Relaxed structures from a DFT study of the gas-phase abstraction Pt(CH3)2(cod) + CH3 → Pt(CH2)(CH3)(cod) + CH4; cod: 1,5-cyclooctadiene

They can include metastable forms and fragments. Learned potentials proposed many of the starting structures.

A free molecule (10 C, 17 H and 1 Pt atoms, doublet), relaxed in ωB97X-D3(BJ):
28
pbc="F F F"
Pt 0.512 -0.482 -0.873
C 0.052 -1.377 -2.581
H 0.792 -1.756 -3.299
H -0.991 -1.526 -2.905
C 2.483 -0.759 -1.388
H 2.729 -0.147 -2.272
H 3.178 -0.481 -0.576
H 2.674 -1.811 -1.657
C -1.501 -0.892 -0.024
H -1.888 -1.708 -0.642
C -1.538 0.384 -0.562
H -1.927 0.482 -1.581
C -1.452 1.67 0.247
H -2.077 2.433 -0.242
H -1.9 1.509 1.238
C -0.018 2.217 0.376
H 0.224 2.796 -0.529
H 0.044 2.926 1.222
C 1.046 1.149 0.516
H 2.048 1.455 0.198
C 0.946 -0.016 1.267
H 1.875 -0.559 1.465
C -0.239 -0.377 2.151
H -0.695 0.541 2.548
H 0.132 -0.928 3.028
C -1.29 -1.245 1.434
H -0.964 -2.296 1.466
H -2.254 -1.204 1.974

The reactants' complex (11 C, 21 H and 1 Pt atoms, doublet), relaxed in ωB97X-D3(BJ):
33
pbc="F F F"
Pt -0.047 0.178 -0.838
C 1.21 0.068 -2.473
H 2.263 0.185 -2.165
H 0.985 0.838 -3.224
H 1.099 -0.92 -2.954
C -1.521 0.749 -2.164
H -1.781 -0.109 -2.808
H -2.433 1.069 -1.632
H -1.196 1.575 -2.813
C 1.498 -0.219 0.757
H 2.388 0.315 0.412
C 1.198 -1.415 0.11
H 1.889 -1.742 -0.673
C 0.26 -2.493 0.617
H 0.795 -3.144 1.334
H 0.001 -3.131 -0.242
C -1.036 -1.956 1.247
H -0.891 -1.747 2.317
H -1.807 -2.74 1.198
C -1.571 -0.706 0.561
H -2.453 -0.841 -0.072
C -1.285 0.589 0.983
H -1.975 1.38 0.674
C -0.351 0.955 2.118
H -0.872 0.841 3.087
H -0.126 2.027 2.019
C 0.973 0.165 2.136
H 0.871 -0.745 2.746
H 1.738 0.772 2.643
C 0.481 2.288 -0.731
H 0.864 2.591 -1.714
H -0.422 2.867 -0.491
H 1.253 2.451 0.034
